Relaxed surfaces of ScMgAl2 (I4/mmm)

Miller indices refer to the conventional cell with roughly a = 4.2 Å, c = 8.6 Å. A slab's termination, or an adsorbate's site, needn't be the most stable one. Unless it was free, the lattice is the bulk crystal's, which may come from another functional.

A (100) slab (14 Al, 7 Mg and 7 Sc atoms), relaxed in r2SCAN+rVV10:
28
Lattice="4.2033 0 0 0 8.5545 0 0 0 27.5098" pbc="T T F"
Sc 0 0 7.238
Mg 0 4.277 7.303
Al 2.102 2.124 7.575
Al 2.102 6.431 7.575
Al 0 2.149 9.427
Al 0 6.405 9.427
Mg 2.102 0 9.487
Sc 2.102 4.277 9.579
Sc 0 0 11.615
Al 2.102 2.125 11.676
Mg 0 4.277 11.655
Al 2.102 6.43 11.676
Mg 2.102 0 13.755
Al 0 2.123 13.755
Sc 2.102 4.277 13.755
Al 0 6.432 13.755
Al 2.102 2.125 15.834
Al 2.102 6.43 15.834
Sc 0 0 15.895
Mg 0 4.277 15.855
Sc 2.102 4.277 17.931
Mg 2.102 0 18.023
Al 0 2.149 18.083
Al 0 6.405 18.083
Al 2.102 2.124 19.934
Al 2.102 6.431 19.934
Mg 0 4.277 20.207
Sc 0 0 20.272

A (101) slab (16 Al, 8 Mg and 8 Sc atoms), relaxed in r2SCAN+rVV10:
32
Lattice="4.2033 0 0 0 9.5314 0 0 0 29.9899" pbc="T T F"
Mg 0 3.977 7.489
Al 2.102 5.592 8.544
Al 0 0.968 8.746
Sc 0 7.585 9.07
Sc 2.102 2.819 9.357
Al 2.102 0.007 10.234
Al 0 4.845 10.291
Mg 2.102 6.794 11.178
Mg 0 2.108 11.331
Al 0 8.677 12.076
Al 2.102 3.948 12.187
Sc 2.102 1.07 13.085
Sc 0 5.834 13.129
Al 2.102 7.756 14.001
Al 0 2.978 14.1
Mg 0 0.114 14.954
Mg 2.102 4.915 15.036
Al 2.102 2.051 15.89
Al 0 6.805 15.989
Sc 0 3.959 16.905
Sc 2.102 8.727 16.861
Al 0 1.081 17.803
Al 2.102 5.883 17.914
Mg 2.102 2.921 18.659
Mg 0 7.766 18.812
Al 2.102 0.184 19.699
Al 0 5.022 19.756
Sc 0 2.211 20.633
Sc 2.102 6.975 20.92
Al 2.102 4.061 21.244
Al 0 8.968 21.446
Mg 2.102 1.052 22.501

A (213) slab (28 Al, 14 Mg and 14 Sc atoms), relaxed in r2SCAN+rVV10:
56
Lattice="9.3988 0 0 -1.8798 10.2461 0 0 0 25.886" pbc="T T F"
Mg 7.456 6.293 7.557
Al 0.19 4.524 8.021
Al -0.842 9.495 8.098
Sc 1.701 2.085 8.205
Sc 0.888 7.266 8.186
Al 1.821 10.035 8.743
Al 2.726 4.906 8.753
Mg 4.68 2.499 8.901
Mg 3.788 7.622 8.923
Al 5.546 5.39 9.44
Al 6.545 0.325 9.554
Sc 7.577 3.153 9.588
Sc 6.624 8.205 9.8
Al -0.098 0.76 10.118
Al -0.835 5.905 10.286
Mg 0.935 3.488 10.698
Mg 0.025 8.667 10.674
Al 2.909 1.273 10.926
Al 1.858 6.373 10.934
Sc 3.763 4.088 11.382
Sc 2.837 9.171 11.415
Al 5.646 1.802 11.689
Al 4.732 6.879 11.668
Mg 6.592 4.604 12.144
Mg 5.639 9.679 12.219
Al 8.344 2.292 12.446
Al 7.557 7.448 12.527
Sc 0.934 0.131 12.862
Sc 0.006 5.091 13.024
Al 1.995 2.931 13.44
Al 0.902 8.021 13.359
Mg 3.747 0.619 13.742
Mg 2.82 5.79 13.667
Al 4.693 3.421 14.197
Al 3.727 8.59 14.218
Sc 6.576 1.135 14.504
Sc 5.622 6.298 14.471
Al 7.43 3.95 14.96
Al 6.601 9.096 14.952
Mg 0.005 1.734 15.188
Mg -0.965 6.802 15.212
Al -0.104 9.564 15.6
Al 1.038 4.463 15.768
Sc 1.835 7.264 16.086
Sc 2.762 2.07 16.298
Al 3.794 4.898 16.332
Al 2.912 10.078 16.446
Mg 5.658 2.724 16.986
Mg 4.671 7.847 16.963
Al 7.613 0.317 17.133
Al 6.638 5.434 17.143
Sc 8.637 3.138 17.681
Sc 7.571 8.203 17.7
Al -0.098 5.974 17.788
Al 0.749 0.699 17.865
Mg 1.003 9.176 18.329
